Computed properties of Cs2ThIBr5 (Cm)

This crystal was modelled from Cs2ThI6 (P-3m1; itself a constructed crystal) by replacing 83.3% of the I by Br in an ordered pattern.

Method
Our DFT code relaxed the cell in r2SCAN, with our DFT code's soft PAW datasets, plane waves to 500 eV, Gaussian smearing of 0.02 eV. That geometry also served for the hybrid HSE06 (VASP). A copy was also relaxed with PBEsol (our DFT code).

Computing times, on virtual CPUs of a shared AMD EPYC server
Method | k-points | One run
r2SCAN (our DFT code) | 4×4×4 | 98 s on 1 CPU
PBEsol (our DFT code) | 4×4×4 | 50 s on 1 CPU
LC-ωPBE (our DFT code) | 2×2×2 | 94 s on 1 CPU
HSE06 (VASP) | 2×2×2 | not given
HSE06+BSE (VASP) | 3×3×4 | not given
One run is the wall time to compute the 9-atom cell from scratch, at fixed geometry with those k-points, plus any analysis of its bands, orbitals and charges, which differs between methods. The time of a method with +BSE in its name includes its semilocal bands and screening, but not the run whose gap it borrows.

Spin-orbit coupling is left out of the properties listed below, though the crystal holds I and Th. The formation energy's elemental references include the Br2 molecule and the I2 molecule.

Structure
The crystal is monoclinic (Cm). Its primitive cell in fractional coordinates:
a, b, c = 8.162, 8.162, 6.544 Å; α, β, γ = 90.69°, 89.31°, 121.02°
Br 0.3345 0.1706 0.7555
Br 0.6629 0.8219 0.2461
Br 0.173 0.827 0.2362
Br 0.8294 0.6655 0.7555
Br 0.1781 0.3371 0.2461
I 0.8228 0.1772 0.7521
Cs 0.6589 0.3411 0.2547
Cs 0.3364 0.6636 0.7451
Th 0.004 0.996 0.0086

Stability
At 0 K, r2SCAN finds a vibration that is very soft or unstable. Its r2SCAN energy of mixing from Cs2ThI6 and Cs2ThBr6 in the P-3m1 structure is +4 meV/atom.

Properties
Method | Band gap (eV) | Formation energy (eV/atom) | Volume per atom (Å³) | Mean electronic permittivity
r2SCAN | 4.02 | −2.153 | 41.51 | 3.08
HSE06 | 4.84 | n/a | n/a | n/a
PBEsol | 3.67 | −1.914 | 39.32 | 3.42

In r2SCAN the gap is direct; the valence edge is mainly I p and Br p; the conduction edge is mainly Th f. LC-ωPBE typically makes a semiconductor's gap 4.5 eV too wide. The hybrid LC-ωPBE in our DFT code disagrees on the band gap, giving 9.94 eV.